Relaxed surfaces of NaSc6AuI12 (R-3)

Miller indices refer to the conventional cell with roughly a = 14.9 Å, c = 10.5 Å. A slab's termination, or an adsorbate's site, needn't be the most stable one. Unless it was free, the lattice is the bulk crystal's, which may come from another functional.

A (11-20) slab (1 Au, 12 I, 1 Na and 6 Sc atoms), relaxed in r2SCAN+rVV10:
20
Lattice="9.2646 0 0 3.8943 9.6473 0 0 0 22.9857" pbc="T T F"
I 3.585 0.457 7.515
I 11.209 8.578 8.551
I 6.401 2.899 9.111
Sc 8.505 8.114 9.397
I 5.759 7.184 9.701
Sc 3.793 1.932 9.988
I 0.853 1.486 10.405
I 9.489 5.706 10.845
Sc 7.151 0.654 10.911
Au 4.632 0 11.493
Na 6.579 4.824 11.493
I 3.67 3.941 12.141
Sc 6.008 8.993 12.075
I 12.306 8.161 12.581
Sc 9.366 7.716 12.998
I 7.4 2.463 13.285
Sc 4.654 1.533 13.589
I 6.757 6.749 13.875
I 1.95 1.07 14.435
I 9.573 9.19 15.471

A (11-20) slab with CO added as an adsorbate (1 Au, 1 C, 12 I, 1 Na, 1 O and 6 Sc atoms), relaxed in r2SCAN+rVV10 with the first 13 atoms held:
22
Lattice="9.2646 0 0 3.8943 9.6473 0 0 0 22.9857" pbc="T T F"
I 3.585 0.457 6.265
I 11.209 8.578 7.301
I 6.401 2.899 7.861
Sc 8.505 8.114 8.147
I 5.759 7.184 8.451
Sc 3.793 1.932 8.738
I 0.853 1.486 9.155
I 9.489 5.706 9.595
Sc 7.151 0.654 9.661
Au 4.632 0 10.243
Na 6.579 4.824 10.243
Sc 6.008 8.993 10.825
I 3.67 3.941 10.891
I 12.314 8.19 11.328
Sc 9.37 7.7 11.777
I 7.402 2.474 12.039
Sc 4.655 1.528 12.343
I 6.707 6.762 12.627
C 10.108 5.867 13.111
I 1.945 1.085 13.181
O 10.434 5.019 13.778
I 9.559 9.229 14.252

A (11-20) slab with CO added as an adsorbate (1 Au, 1 C, 12 I, 1 Na, 1 O and 6 Sc atoms), relaxed in r2SCAN+rVV10 with the first 13 atoms held:
22
Lattice="9.2646 0 0 3.8943 9.6473 0 0 0 22.9857" pbc="T T F"
I 3.585 0.457 6.265
I 11.209 8.578 7.301
I 6.401 2.899 7.861
Sc 8.505 8.114 8.147
I 5.759 7.184 8.451
Sc 3.793 1.932 8.738
I 0.853 1.486 9.155
I 9.489 5.706 9.595
Sc 7.151 0.654 9.661
Au 4.632 0 10.243
Na 6.579 4.824 10.243
Sc 6.008 8.993 10.825
I 3.67 3.941 10.891
I 12.305 8.156 11.325
Sc 9.366 7.718 11.752
I 7.432 2.452 12.01
Sc 4.661 1.538 12.364
I 6.758 6.74 12.628
I 1.927 1.042 13.184
C 4.692 3.071 14.191
I 9.588 9.165 14.233
O 4.705 3.797 15.052
